Relaxed surfaces of Ba7Ta6O21 (R-3m)

Miller indices refer to the conventional cell with roughly a = 5.8 Å, c = 49.6 Å. A slab's termination, or an adsorbate's site, needn't be the most stable one. Unless it was free, the lattice is the bulk crystal's, which may come from another functional.

A (0001) slab (7 Ba, 21 O and 6 Ta atoms), relaxed in RPBE:
34
Lattice="5.8851 0 0 -2.9425 5.0966 0 0 0 31.0642" pbc="T T F"
Ba 0 0 8.189
O -1.42 2.578 8.47
O 1.42 2.578 8.47
O 0 5.037 8.47
Ta 0 3.398 9.346
Ba 2.943 1.699 10.483
O 0 1.659 10.844
O -1.505 4.267 10.844
O 1.505 4.267 10.844
Ta 0 0 11.932
Ba 0 3.398 13.067
O 1.462 0.844 13.187
O 4.423 0.844 13.187
O 2.943 3.408 13.187
Ta 2.943 1.699 14.349
Ba 0 0 15.532
O 2.943 0 15.532
O -1.471 2.548 15.532
O 1.471 2.548 15.532
Ta 0 3.398 16.715
O 0 1.689 17.877
O -1.48 4.252 17.877
O 1.48 4.252 17.877
Ba 2.943 1.699 17.998
Ta 0 0 19.132
O 1.437 0.83 20.221
O 4.448 0.83 20.221
O 2.943 3.437 20.221
Ba 0 3.398 20.581
Ta 2.943 1.699 21.718
O 2.943 0.059 22.594
O 1.523 2.519 22.594
O 4.362 2.519 22.594
Ba 0 0 22.875

A (0001) slab with H added as an adsorbate (21 Ba, 1 H, 63 O and 18 Ta atoms), relaxed in RPBE with the first 57 atoms held:
103
Lattice="0 10.1933 0 -8.8276 5.0966 0 0 0 31.0642" pbc="T T F"
Ba 0 0 6.939
Ba -2.943 5.097 6.939
Ba -5.885 10.193 6.939
O -4.465 2.578 7.22
O -1.42 2.578 7.22
O -5.885 5.037 7.22
O 0 5.037 7.22
O -7.408 7.675 7.22
O -4.362 7.675 7.22
O -1.523 7.675 7.22
O -2.943 10.134 7.22
O -7.305 12.771 7.22
Ta -5.885 3.398 8.096
Ta 0 3.398 8.096
Ta -2.943 8.494 8.096
Ba -2.943 1.699 9.233
Ba -5.885 6.796 9.233
Ba 0 6.796 9.233
O 0 1.659 9.594
O -7.39 4.267 9.594
O -4.38 4.267 9.594
O -1.505 4.267 9.594
O -2.943 6.756 9.594
O -7.322 9.364 9.594
O -4.448 9.364 9.594
O -1.437 9.364 9.594
O -5.885 11.853 9.594
Ta 0 0 10.682
Ta -2.943 5.097 10.682
Ta -5.885 10.193 10.682
Ba -5.885 3.398 11.817
Ba 0 3.398 11.817
Ba -2.943 8.494 11.817
O -1.462 0.844 11.937
O -2.943 3.408 11.937
O -7.365 5.941 11.937
O -4.405 5.941 11.937
O -1.48 5.941 11.937
O -5.885 8.505 11.937
O 0 8.505 11.937
O -7.347 11.038 11.937
O -4.423 11.038 11.937
Ta -2.943 1.699 13.099
Ta -5.885 6.796 13.099
Ta 0 6.796 13.099
Ba 0 0 14.282
O -4.414 2.548 14.282
O -1.471 2.548 14.282
O -5.885 5.097 14.282
Ba -2.943 5.097 14.282
O 0 5.097 14.282
O -7.356 7.645 14.282
O -4.414 7.645 14.282
O -1.471 7.645 14.282
Ba -5.885 10.193 14.282
O -2.943 10.193 14.282
O -7.356 12.742 14.282
Ta -5.885 3.397 15.448
Ta -8.826 8.493 15.466
Ta -2.939 8.496 15.464
O -1.491 4.23 16.649
O -4.411 4.268 16.623
O -2.905 6.785 16.64
O -7.35 9.358 16.647
O -1.477 9.388 16.649
O -5.861 11.878 16.633
O -7.383 14.432 16.639
Ba -2.938 1.699 16.712
O -8.809 6.788 16.662
Ba -5.879 6.806 16.733
Ba -0.01 6.78 16.723
O -4.432 9.33 16.658
Ta -8.811 5.092 17.843
Ta -2.931 5.089 17.864
Ta -5.88 10.178 17.865
O -4.381 6.002 18.922
O -3.066 3.42 18.976
O -7.323 5.829 18.994
O -1.49 5.843 19.016
O -0.075 8.52 18.953
O -5.956 8.56 19.032
O -4.419 11.004 18.997
O -7.313 11.112 18.953
O -1.432 0.936 19.052
Ba -5.886 13.565 19.103
Ba -2.928 8.467 19.279
Ba -8.762 8.474 19.351
Ta -2.884 1.683 20.352
Ta -8.72 11.923 20.418
Ta -5.815 6.632 20.458
O -1.714 2.743 21.326
O -5.459 5.011 21.321
O -1.414 7.503 21.309
O -4.519 7.682 21.314
O -8.555 10.296 21.345
O -2.806 10.303 21.337
O -7.451 12.961 21.287
O -7.335 7.253 21.375
O -4.554 12.455 21.429
Ba -2.718 5.256 21.639
Ba -5.837 9.989 21.591
Ba -0.045 10.114 21.62
H -4.968 3.117 21.666

A (0001) slab (21 Ba, 63 O and 18 Ta atoms), relaxed in RPBE with the first 57 atoms held:
102
Lattice="0 10.1933 0 -8.8276 5.0966 0 0 0 31.0642" pbc="T T F"
Ba 0 0 6.939
Ba -2.943 5.097 6.939
Ba -5.885 10.193 6.939
O -4.465 2.578 7.22
O -1.42 2.578 7.22
O -5.885 5.037 7.22
O 0 5.037 7.22
O -7.408 7.675 7.22
O -4.362 7.675 7.22
O -1.523 7.675 7.22
O -2.943 10.134 7.22
O -7.305 12.771 7.22
Ta -5.885 3.398 8.096
Ta 0 3.398 8.096
Ta -2.943 8.494 8.096
Ba -2.943 1.699 9.233
Ba -5.885 6.796 9.233
Ba 0 6.796 9.233
O 0 1.659 9.594
O -7.39 4.267 9.594
O -4.38 4.267 9.594
O -1.505 4.267 9.594
O -2.943 6.756 9.594
O -7.322 9.364 9.594
O -4.448 9.364 9.594
O -1.437 9.364 9.594
O -5.885 11.853 9.594
Ta 0 0 10.682
Ta -2.943 5.097 10.682
Ta -5.885 10.193 10.682
Ba -5.885 3.398 11.817
Ba 0 3.398 11.817
Ba -2.943 8.494 11.817
O -1.462 0.844 11.937
O -2.943 3.408 11.937
O -7.365 5.941 11.937
O -4.405 5.941 11.937
O -1.48 5.941 11.937
O -5.885 8.505 11.937
O 0 8.505 11.937
O -7.347 11.038 11.937
O -4.423 11.038 11.937
Ta -2.943 1.699 13.099
Ta -5.885 6.796 13.099
Ta 0 6.796 13.099
Ba 0 0 14.282
O -4.414 2.548 14.282
O -1.471 2.548 14.282
O -5.885 5.097 14.282
Ba -2.943 5.097 14.282
O 0 5.097 14.282
O -7.356 7.645 14.282
O -4.414 7.645 14.282
O -1.471 7.645 14.282
Ba -5.885 10.193 14.282
O -2.943 10.193 14.282
O -7.356 12.742 14.282
Ta -5.885 3.398 15.465
Ta 0 3.398 15.465
Ta -2.942 8.494 15.465
O -1.494 4.228 16.625
O -4.419 4.277 16.625
O -8.799 6.785 16.626
O -2.913 6.785 16.626
O -4.438 9.324 16.626
O -7.361 9.374 16.625
O -1.476 9.374 16.626
O -5.856 11.882 16.626
O -7.38 14.421 16.626
Ba -2.942 1.698 16.739
Ba -5.885 6.795 16.739
Ba 0 6.795 16.739
Ta 0.001 -0.001 17.883
Ta -2.942 5.096 17.883
Ta -5.884 10.193 17.883
O -1.396 0.915 18.961
O -3.037 3.43 18.958
O -7.337 5.848 18.961
O -1.452 5.846 18.96
O -4.338 6.012 18.958
O -5.979 8.527 18.96
O -0.094 8.527 18.96
O -4.394 10.944 18.959
O -7.281 11.108 18.959
Ba -5.884 3.397 19.325
Ba -8.826 8.493 19.325
Ba -2.941 8.493 19.324
Ta -5.884 6.795 20.455
Ta -8.824 11.891 20.454
Ta -2.941 11.89 20.454
O -1.691 2.766 21.332
O -5.584 5.179 21.334
O -7.432 7.346 21.335
O -1.546 7.346 21.331
O -4.632 7.861 21.332
O -8.528 10.275 21.334
O -2.645 10.275 21.334
O -4.491 12.441 21.332
O -7.574 12.957 21.333
Ba -2.939 5.096 21.683
Ba -5.882 10.192 21.685
Ba -8.826 15.287 21.679
